Relaxed structures: Pa-3 CoS2(100) on I-42m Cu2CdSnS4(001)

1 cell of CoS2(100) on 1 of Cu2CdSnS4(001), with [010] along [100]; the film is strained by +1.0% and +1.0% in the plane and −1.1% along its normal. The learned potential PET-MAD placed the film on the substrate, for up to three pairs of terminations. DFT then relaxed up to 6 Å on each side of the interface, with the rest of the substrate held and the rest of the film rigid, and the same atoms of each slab alone.

The interface (5 Cd, 10 Co, 10 Cu, 40 S and 5 Sn atoms), relaxed in r2SCAN+rVV10:
70
Lattice="5.559 0 0 0 5.559 0 0 0 53.76" pbc="T T F"
Cu 0.001 2.786 7.271
S 4.006 1.345 7.351
S 1.565 4.215 7.35
Cd 0.002 0 8.856
Sn 2.784 2.78 8.885
S 1.438 1.434 10.413
S 4.131 4.121 10.412
Cu 0.003 2.775 11.587
Cu 2.784 5.553 11.584
S 4.217 1.342 12.784
S 1.342 4.217 12.784
Sn 0 0 14.304
Cd 2.78 2.78 14.304
S 1.342 1.342 15.824
S 4.217 4.217 15.824
Cu 2.78 0 17.018
Cu 0 2.78 17.018
S 4.122 1.437 18.213
S 1.437 4.122 18.213
Cd 0 0 19.732
Sn 2.78 2.78 19.732
S 1.437 1.437 21.252
S 4.122 4.122 21.252
Cu 2.78 0 22.446
Cu 0 2.78 22.446
S 4.217 1.342 23.641
S 1.342 4.217 23.641
Sn 0 0 25.161
Cd 2.78 2.78 25.161
S 1.342 1.342 26.68
S 4.217 4.217 26.68
Cu 0 2.78 27.859
Cu 2.779 5.558 27.878
S 4.15 1.427 29.054
S 1.417 4.126 29.051
Sn 2.793 2.78 30.54
Cd 0.019 0.009 30.628
S 1.547 1.402 32.099
S 3.918 4.274 32.068
Cu 0.089 3.004 32.559
S 4.862 1.395 34.377
S 0.838 4.205 34.405
Co 1.429 0.742 35.029
Co 4.272 3.51 35.037
S 3.603 0.122 35.523
S 2.094 2.903 35.51
S 0.836 0.125 37.17
S 4.854 2.901 37.171
Co 4.229 0.73 37.749
Co 1.462 3.51 37.748
S 2.066 1.345 38.346
S 3.627 4.125 38.347
S 4.845 1.352 39.9
S 0.846 4.131 39.9
Co 1.456 0.742 40.497
Co 4.236 3.522 40.497
S 3.626 0.133 41.094
S 2.066 2.912 41.094
S 0.846 0.133 42.622
S 4.845 2.912 42.622
Co 4.236 0.742 43.219
Co 1.456 3.522 43.219
S 2.066 1.352 43.816
S 3.626 4.131 43.816
S 4.845 1.352 45.344
S 0.846 4.131 45.344
Co 1.456 0.742 45.941
Co 4.236 3.522 45.941
S 3.626 0.133 46.538
S 2.066 2.912 46.538

The strained slab of Pa-3 CoS2(100) alone (10 Co and 20 S atoms), relaxed in r2SCAN+rVV10:
30
Lattice="5.559 0 0 0 5.559 0 0 0 25.6" pbc="T T F"
S 4.88 1.437 6.673
S 0.812 4.216 6.674
Co 1.401 0.738 7.382
Co 4.29 3.517 7.382
S 3.623 0.14 7.79
S 2.069 2.92 7.791
S 0.837 0.129 9.489
S 4.856 2.909 9.488
Co 4.231 0.737 10.06
Co 1.462 3.516 10.061
S 2.07 1.353 10.657
S 3.623 4.133 10.657
S 4.846 1.362 12.203
S 0.847 4.141 12.203
Co 1.456 0.752 12.8
Co 4.236 3.531 12.8
S 3.626 0.142 13.397
S 2.066 2.922 13.397
S 0.847 0.142 14.925
S 4.846 2.922 14.925
Co 4.236 0.752 15.522
Co 1.456 3.531 15.522
S 2.066 1.362 16.119
S 3.626 4.141 16.119
S 4.846 1.362 17.647
S 0.847 4.141 17.647
Co 1.456 0.752 18.244
Co 4.236 3.531 18.244
S 3.626 0.142 18.841
S 2.066 2.922 18.841
